Relaxed structures: amorphous In53Al21Zn16Sn10 oxide

A learned potential made each cell by melting and quenching, and DFT then relaxed it at 0 K.

A cell of the glass, with its volume free (Al9In21O59Sn4Zn6), relaxed in r2SCAN+rVV10:
99
Lattice="10.8342 0 0 0 10.8342 0 0 0 10.8342" pbc="T T T"
O 0.585 2.057 0.245
O 7.103 0.31 0.439
Zn 0.372 7.28 0.387
In 6.503 2.459 0.53
Sn 1.099 3.974 0.538
O 4.798 9.446 0.72
In 8.944 9.89 0.684
O 3.334 1.229 0.878
O 4.942 3.788 0.93
O 4.271 6.748 0.93
Zn 7.999 7.097 0.9
In 1.45 0.354 1.082
O 9.99 4.444 1.226
O 9.717 7.953 1.365
O 7.339 8.984 1.823
Al 6.032 10.253 1.793
O 10.453 10.547 1.88
O 7.538 5.689 2.104
O 1.571 7.32 2.06
O 7.614 2.853 2.193
O 2.143 4.217 2.206
In 5.452 5.409 2.189
In 3.785 2.748 2.338
In 3.555 8.384 2.327
O 5.929 1.017 2.631
O 2.187 9.901 2.626
Sn 8.801 4.271 3.001
In 0.236 8.715 3.009
O 5.277 9.467 3.376
Al 7.425 1.681 3.564
In 1.961 5.932 3.603
O 4.166 6.76 3.559
O 5 4.015 3.688
In 7.671 8.887 3.876
O 8.105 0.045 3.994
O 3.419 1.695 4.028
O 9.027 2.517 4.093
Zn 2.02 0.225 4.155
O 10.26 5.099 4.214
O 9.49 7.912 4.423
In 4.956 0.386 4.525
O 7.567 4.679 4.663
O 0.345 10.025 4.692
In 9.961 0.826 4.769
O 0.964 1.862 4.816
O 6.854 7.309 4.829
O 1.672 7.697 4.851
Al 5.137 7.09 4.995
O 6.436 1.901 5.159
Zn 0.437 3.695 5.151
O 2.198 4.669 5.165
Sn 5.878 3.879 5.494
In 8.624 6.233 5.479
O 3.309 10.763 5.787
O 4.878 5.665 6.017
In 0.046 8.386 6.056
O 4.657 8.378 6.068
Zn 2.826 8.879 6.099
In 2.556 1.901 6.239
Al 3.298 4.968 6.483
O 9.54 1.25 6.725
O 4.076 3.313 6.719
Zn 7.961 2.3 7.048
O 10.031 6.54 7.13
O 1.008 3.287 7.165
O 7 3.908 7.216
O 9.251 9.234 7.173
O 1.483 9.064 7.43
O 7.324 7.012 7.643
O 2.471 5.824 7.757
In 5.542 8.123 7.867
Al 9.229 0.009 7.968
In 0.558 5.201 8.15
O 7.814 0.95 8.448
O 2.791 1.324 8.423
Sn 8.967 7.792 8.637
O 10.72 0.154 8.939
In 0.789 2.07 8.922
In 4.176 2.939 8.927
In 6.877 5.291 8.927
O 5.495 9.911 8.885
O 4.897 4.867 9.003
Al 0.942 9.539 8.995
O 4.084 7.717 9.284
O 10.43 3.834 9.412
Al 6.791 0.08 9.505
O 10.728 8.235 9.534
O 8.249 9.529 9.557
O 5.461 1.512 9.729
In 3.253 5.855 9.802
O 8.933 6.102 9.809
O 2.487 3.734 9.879
In 3.849 0.025 9.963
O 7.631 3.781 10.197
O 6.633 7.179 10.312
O 2.04 9.878 10.316
O 1.191 5.814 10.375
Al 9.187 4.476 10.468
Al 5.111 7.9 10.705

A cell of the glass, with its volume free (Al8In22O60Sn4Zn7), relaxed in r2SCAN+rVV10:
101
Lattice="10.7446 0 0 0 10.7446 0 0 0 10.7446" pbc="T T T"
O 2.664 5.826 0.011
Al 4.093 4.827 0.059
O 10.309 10.576 0.12
Al 4.761 9.318 0.305
O 7.768 5.879 0.402
Al 0.796 1.059 0.473
In 3.884 1.519 0.668
O 8.426 2.817 0.652
O 6.047 8.254 0.849
In 6.779 4.078 0.995
O 9.021 8.294 1.127
O 3.415 8.48 1.095
O 7.429 0.139 1.215
Al 2.016 7.221 1.168
O 4.936 4.831 1.553
O 2.223 0.687 1.672
O 0.486 5.953 1.721
In 9.196 6.295 1.813
O 5.481 2.252 2.004
In 9.289 10.291 1.97
O 4.699 10.442 1.961
O 10.625 1.477 2.105
O 1.236 8.642 2.266
In 9.19 2.909 2.598
O 2.786 6.324 2.704
Sn 2.912 9.682 2.692
Sn 6.342 0.572 2.849
In 5.871 7.906 2.842
O 2.379 3.272 2.912
Zn 4.297 3.648 2.924
O 7.718 4.44 2.938
Sn 1.395 5 3.252
O 8.249 1.256 3.499
In 1.308 1.609 3.612
O 7.076 9.44 3.641
Zn 0.078 8.258 3.703
O 9.39 6.979 3.784
O 10.469 4.075 3.882
O 4.177 8.674 3.899
O 10.088 10.057 3.956
O 5.645 6.314 4.131
O 2.506 0.093 4.466
In 3.499 6.888 4.625
O 4.909 3.652 4.729
Sn 6.707 4.508 4.71
O 5.813 0.589 4.787
Al 9.316 0.644 4.815
O 1.446 7.791 5.044
O 10.653 1.729 5.213
O 2.163 5.186 5.166
Al 8.908 6.93 5.432
Al 6.948 9.85 5.404
O 7.998 3.147 5.567
O 7.583 5.855 5.838
In 4.206 0.841 6.001
In 9.995 3.692 5.982
O 8.19 0.232 6.107
O 8.159 8.401 6.087
In 1.6 9.489 6.137
In 3.703 4.354 6.447
O 10.104 5.981 6.443
O 5.665 9.253 6.482
O 4.302 6.515 6.601
Zn 1.271 6.395 6.656
In 6.254 7.276 6.677
O 3.091 2.415 6.939
Zn 7.303 2.074 7.055
O 5.592 4.007 7.322
O 2.925 10.562 7.318
O 0.221 10.418 7.453
O 5.618 1.186 7.623
O 1.991 7.957 7.667
O 0.159 3.13 7.777
In 1.399 1.454 7.876
In 8.937 10.011 7.928
O 2.324 5.167 7.959
O 8.162 4.234 8.286
Zn 5.406 10.035 8.292
In 9.195 6.093 8.395
O 7.052 6.58 8.491
O 8.493 1.395 8.625
Zn 4.677 2.619 8.59
Al 6.466 4.738 8.692
In 3.522 6.794 8.677
O 9.358 8.123 8.939
In 2.209 9.433 9.181
O 7.208 9.748 9.158
O 4.278 8.696 9.34
In 9.447 3.127 9.532
O 5.018 5.515 9.508
In 1.434 4.4 9.703
O 1.994 0.647 9.807
O 10.287 5.159 9.832
O 6.232 3.159 9.851
In 7.088 1.052 10.144
O 5.026 0.24 10.233
O 3.475 3.223 10.206
In 7.524 7.883 10.228
O 1.364 7.944 10.358
O 0.557 2.666 10.487
Zn 10.414 8.658 10.518

A cell of the glass, with its volume free (Al9In21O59Sn4Zn6), relaxed in r2SCAN+rVV10:
99
Lattice="10.6431 0 0 0 10.6431 0 0 0 10.6431" pbc="T T T"
O 9.188 7.607 0.02
O 9.243 2.319 0.072
Zn 10.37 3.913 0.058
O 7.015 1.059 0.331
O 3.917 0.2 0.456
Sn 7.424 6.677 0.503
In 0.527 7.089 0.467
Al 4.661 4.586 0.706
Al 7.685 2.955 0.825
O 1.051 0.858 0.945
O 5.979 3.392 0.908
O 8.318 4.807 0.861
O 3.521 3.033 1.158
O 5.624 6.115 1.269
Al 3.805 7.308 1.331
In 7.642 9.77 1.267
O 3.258 5.604 1.431
In 5.185 1.546 1.624
O 2.08 8.053 1.621
In 2.344 10.125 1.937
O 0.27 3.597 1.969
O 7.575 7.823 2.204
In 10.165 1.654 2.265
O 0.176 6.245 2.326
In 2.221 4.124 2.429
O 4.559 8.402 2.501
O 9.13 10.505 2.453
O 8.233 2.684 2.559
O 6.341 10.608 2.695
In 9.259 4.881 2.844
O 3.774 0.309 3.273
In 6.053 6.972 3.368
O 5.522 2.623 3.581
Al 5.061 9.762 3.635
O 1.11 9.742 3.655
In 1.266 7.402 3.752
O 2.337 2.45 3.914
Zn 9.633 9.395 3.909
In 7.462 1.283 4.043
O 7.636 5.662 4.084
O 1.96 5.165 4.248
O 4.825 5.594 4.329
O 10.224 1.768 4.426
O 10.038 7.716 4.585
Sn 4.108 1.823 4.749
Zn 0.966 3.562 4.833
O 9.922 4.585 4.847
In 6.312 4.216 4.929
O 5.465 8.476 4.853
O 5.618 0.384 5.146
In 1.21 0.652 5.099
O 8.409 10.37 5.295
O 2.576 7.407 5.408
O 7.522 2.655 5.63
Sn 3.316 5.517 5.682
In 9.112 6.366 5.78
O 4.258 3.571 5.999
O 3.04 0.785 6.068
In 9.433 3.074 6.306
In 6.638 9.484 6.257
Zn 3.999 8.288 6.361
O 0.907 2.609 6.564
O 0.241 10.124 6.59
O 7.649 7.501 6.727
Al 9.242 0.033 6.849
O 6.566 5.01 6.943
O 4.36 6.263 7.266
O 1.869 5.032 7.443
O 9.618 4.916 7.507
Al 6.196 6.692 7.538
O 10.325 7.458 7.53
O 5.558 8.388 7.733
O 3.088 9.354 7.658
Al 3.361 0.569 7.791
O 9.215 1.544 7.798
Al 1.795 3.293 7.9
O 7.889 10.055 7.872
In 5.059 3.766 8.03
Sn 1.134 9.058 8.104
Al 0.457 5.965 8.215
O 3.343 2.428 8.301
O 5.103 0.464 8.372
Zn 7.959 4.651 8.441
In 8.586 8.202 8.739
O 1.861 0.381 8.869
In 7.114 1.127 8.881
O 6.875 3.14 8.894
Zn 3.389 6.433 9.037
O 7.161 6.353 9.118
O 1.614 7.336 9.094
O 10.194 9.679 9.23
O 1.026 2.903 9.454
In 10.513 1.074 9.554
O 4.285 4.804 9.628
In 4.946 9.366 9.561
O 0.21 5.468 9.872
O 4.029 7.753 10.31
O 6.885 8.788 10.26
In 2.648 1.799 10.376

A cell of the glass, with its volume free (Al8In22O60Sn4Zn7), relaxed in r2SCAN+rVV10:
101
Lattice="10.8848 0 0 0 10.8848 0 0 0 10.8848" pbc="T T T"
O 2.335 1.617 0.007
O 9.75 2.225 0.04
Al 7.555 7.719 0.279
Sn 5.627 10.532 0.292
O 5.537 1.709 0.367
Al 2.203 10.695 0.43
O 1.2 9.19 0.528
Zn 7.992 1.556 0.635
O 9.357 5.583 0.74
O 0.921 3.841 0.808
In 4.808 6.722 0.836
O 7.596 3.586 1.033
O 3.799 10.299 1.22
Zn 1.092 5.733 1.256
In 9.785 3.656 1.633
Al 7.696 5.406 1.594
O 3.053 5.866 1.551
In 5.618 3.219 1.828
O 1.235 0.437 2.034
In 1.977 2.439 1.969
O 7.711 7.296 1.974
O 6.156 10.327 2.33
O 8.521 1.291 2.497
O 4.807 7.911 2.493
In 0.778 8.986 2.47
O 6.129 5.13 2.601
O 3.711 3.066 2.795
O 0.665 6.856 2.799
Al 4.351 9.804 2.959
In 10.399 0.865 3.191
O 9.909 9.66 3.156
Al 7.163 0.546 3.345
O 0.267 2.926 3.286
O 8.54 4.963 3.258
In 3.032 6.93 3.281
O 2.658 9.011 3.443
O 6.135 1.972 3.486
In 6.659 7.969 3.661
O 3.666 0.384 4.047
In 9.899 6.378 3.952
Al 6.883 4.803 4.343
Sn 4.377 2.221 4.544
O 5.21 9.188 4.534
O 7.676 10.609 4.836
O 8.567 7.694 4.895
O 5.385 3.971 5.038
Zn 1.018 3.584 5.081
O 2.893 6.169 5.083
O 6.341 6.399 5.13
O 10.587 0.485 5.225
In 9.608 9.465 5.244
In 2.581 9.96 5.367
O 0.125 5.485 5.523
O 0.809 8.689 5.536
O 2.817 2.967 5.738
O 7.879 4.11 5.726
In 5.969 10.263 6.108
O 5.375 1.371 6.159
In 4.559 5.648 6.196
O 10.653 2.995 6.415
In 1.397 6.93 6.515
Zn 7.507 7.147 6.708
In 6.624 2.863 6.837
Sn 9.957 1.256 6.94
In 9.53 4.646 6.921
O 2.084 0.173 7.018
O 4.089 9.5 7.057
O 9.602 10.041 7.353
Al 3.262 2.99 7.463
O 6.905 8.969 7.499
O 4.779 4.011 7.646
O 3.042 6.265 7.594
O 8.164 1.586 7.74
O 9.004 6.469 7.698
O 5.86 6.513 7.935
In 0.732 9.953 8.167
Al 3.517 10.827 8.244
O 0.743 7.91 8.349
O 3.832 1.654 8.393
O 2.092 3.669 8.587
O 7.311 3.854 8.62
O 0.004 1.026 8.702
In 5.053 8.352 8.657
In 8.212 9.841 8.897
O 10.143 4.22 8.955
Sn 5.902 4.992 9.221
O 5.018 10.392 9.253
Zn 8.715 2.89 9.41
In 2.728 5.424 9.455
O 2.408 10.165 9.518
In 9.957 6.337 9.601
In 0.683 2.708 9.8
O 3.762 7.277 9.98
Zn 1.905 8.096 10.018
O 8.818 8.137 10.057
Zn 4.05 2.309 10.165
O 1.049 6.284 10.315
O 4.448 4.369 10.454
O 7.58 10.845 10.56
O 6.055 8.533 10.789
O 6.717 6.042 10.853

A cell of the glass, with its volume free (Al9In21O59Sn4Zn6), relaxed in r2SCAN+rVV10:
99
Lattice="10.6286 0 0 0 10.6286 0 0 0 10.6286" pbc="T T T"
O 6.224 0.07 0.023
In 8.527 3.982 0.202
Zn 3.568 6.013 0.165
O 6.265 8.197 0.165
O 8.922 9.732 0.316
In 2.829 1.836 0.392
O 8.689 1.792 0.709
O 2.502 4.074 0.709
In 4.521 9.49 0.734
Al 1.771 7.848 0.751
O 10.523 3.777 0.897
O 6.603 3.34 1.133
O 5.239 5.613 1.071
O 8.519 5.831 1.176
O 0.151 7.759 1.575
O 4.442 1.033 1.701
In 6.682 1.34 1.662
In 6.83 6.949 1.705
Al 9.622 9.064 1.737
O 2.615 9.035 1.947
In 10.423 1.95 1.972
O 2.716 6.567 2.007
O 1.821 1.508 2.264
Al 2.342 4.833 2.318
O 5.05 8.516 2.636
In 5.474 4.332 2.677
In 9.93 6.203 2.71
O 8.414 8.136 2.712
O 10.25 10.224 2.948
Zn 1.588 10.249 3.134
Al 3.454 7.746 3.192
O 7.067 0.022 3.274
O 0.952 4.991 3.282
O 3.474 3.896 3.351
In 3.68 1.737 3.5
O 6.87 5.589 3.49
O 9.499 2.739 3.584
O 5.849 2.547 3.671
Al 5.775 9.592 3.798
Zn 8.028 3.921 4.116
O 4.333 6.455 4.13
O 9.212 5.404 4.493
In 9.036 9.08 4.48
O 4.775 0.226 4.628
Zn 0.064 3.941 4.627
O 2.644 8.538 4.687
O 2.206 0.804 4.809
O 10.604 7.621 4.771
In 6.595 1.3 5.171
O 5.952 8.675 5.247
In 3.697 4.939 5.313
In 6.288 6.596 5.281
O 8.027 2.712 5.736
O 8.176 7.581 5.826
O 8.186 10.461 5.795
Al 9.55 6.401 5.973
O 5.662 4.722 6.058
Sn 1.49 7.468 6.134
In 3.566 9.976 6.094
Al 1.942 1.87 6.184
O 0.337 2.587 6.236
O 3.033 3.249 6.241
O 0.546 5.269 6.192
In 9.385 1.272 6.658
O 3.086 6.397 6.785
O 5.838 1.841 7.149
O 8.624 5.213 7.098
In 7.121 8.964 7.121
In 7.003 3.644 7.302
O 10.502 7.403 7.317
O 2.615 0.865 7.447
O 2.401 8.779 7.511
O 6.026 7.106 7.562
Sn 10.343 4.159 7.71
O 4.955 9.503 7.716
O 10.475 10.606 7.938
In 3.372 3.81 8.206
O 9.121 2.582 8.346
Sn 4.156 7.497 8.257
Zn 7.493 6.231 8.606
O 7.56 10.408 8.596
In 5.304 0.739 8.827
O 1.407 3.782 8.814
Sn 1.675 10.331 8.875
O 4.247 5.489 9.014
O 8.289 7.891 9.083
O 7.087 4.452 9.243
O 9.972 5.176 9.436
In 10.307 7.351 9.374
O 4.373 2.643 9.611
In 9.465 0.788 9.662
O 3.452 0.06 9.892
O 0.96 8.887 10.066
Al 7.449 9.287 10.059
O 0.928 1.13 10.206
O 3.547 7.928 10.168
Zn 5.492 4.167 10.301
Al 0.938 4.604 10.368
O 1.428 6.318 10.374

A cell of the glass, with its volume free (Al8In22O60Sn4Zn7), relaxed in r2SCAN+rVV10:
101
Lattice="10.9032 0 0 0 10.9032 0 0 0 10.9032" pbc="T T T"
Al 4.874 6.432 0.246
O 4.534 1.609 0.34
In 0.316 1.949 0.469
O 1.628 8.286 0.457
O 1.173 0.106 0.638
O 7.187 8.839 0.588
O 6.435 5.884 0.835
Zn 1.609 6.473 0.873
O 8.012 0.639 1.033
In 8.219 4.707 0.99
O 9.702 9.297 0.968
In 3.216 0.406 1.557
In 5.578 2.741 1.647
O 9.812 3.12 1.56
Al 2.4 3.591 1.603
O 3.82 6.804 1.665
Sn 0.605 9.402 1.803
Al 8.177 9.805 1.77
O 4.939 9.915 1.768
O 1.322 4.924 1.881
O 4.019 4.108 2.111
Zn 6.873 7.209 2.11
O 1.886 2.094 2.421
Zn 3.852 8.538 2.626
In 8.542 1.822 2.697
O 7.187 3.391 2.772
Zn 10.57 4.657 2.823
O 2.371 9.797 2.801
O 8.814 5.559 2.934
O 8.031 8.365 2.948
Al 4.119 5.645 3.003
O 0.459 7.647 2.981
O 4.942 1.297 3.111
O 10.782 10.644 3.376
O 7.889 10.733 3.385
O 5.729 6.214 3.507
Zn 5.859 10.458 3.493
In 9.416 7.41 4.104
O 2.803 5.853 4.163
In 0.906 1.982 4.306
In 7.139 4.847 4.327
O 4.894 8.888 4.306
O 0.281 3.861 4.427
Al 1.395 6.949 4.375
Al 9.349 10.669 4.484
O 9.382 1.57 4.634
Zn 1.478 10.095 4.629
In 4.849 1.974 5.055
O 5.284 4.011 5.098
Zn 5.977 7.531 5.132
O 1.995 8.333 5.239
O 10.861 6.407 5.258
O 7.729 6.833 5.433
O 9.591 9.19 5.393
O 2.889 2.543 5.525
O 3.253 10.737 5.47
O 6.617 1.071 5.687
O 0.914 0.707 5.939
In 3.53 4.758 5.944
O 8.221 4.352 6.041
Sn 3.708 8.872 6.121
In 0.022 4.597 6.345
O 4.46 6.717 6.268
In 8.286 2.26 6.462
Al 2.652 1.105 6.639
O 5.602 8.96 6.977
O 10.208 2.823 7.134
O 1.922 4.923 7.189
Sn 8.101 6.08 7.254
In 6.191 0.03 7.435
O 9 0.273 7.374
O 4.228 0.761 7.539
In 9.777 9.128 7.466
Sn 10.839 1.132 7.911
O 9.885 5.561 7.946
O 3.062 8.344 7.993
O 1.847 1.731 8.179
O 8.157 7.938 8.18
O 0.576 10.157 8.167
O 7.122 2.392 8.256
O 6.46 5.695 8.252
In 4.918 7.232 8.255
O 4.097 3.285 8.352
In 5.89 3.905 9.125
In 2.503 4.398 9.142
O 10.599 7.985 9.227
In 3.55 1.463 9.403
Al 10.557 6.22 9.431
O 6.738 10.728 9.388
In 1.831 9.143 9.484
O 10.02 1.625 9.735
O 4.273 5.335 9.947
In 7.944 1.443 9.979
O 1.181 5.69 9.987
O 5.009 7.864 10.177
O 3.418 10.411 10.213
In 8.711 8.112 10.311
O 9.254 6.063 10.655
In 5.433 9.812 10.676
O 2.112 3.01 10.814
O 6.979 3.262 10.878
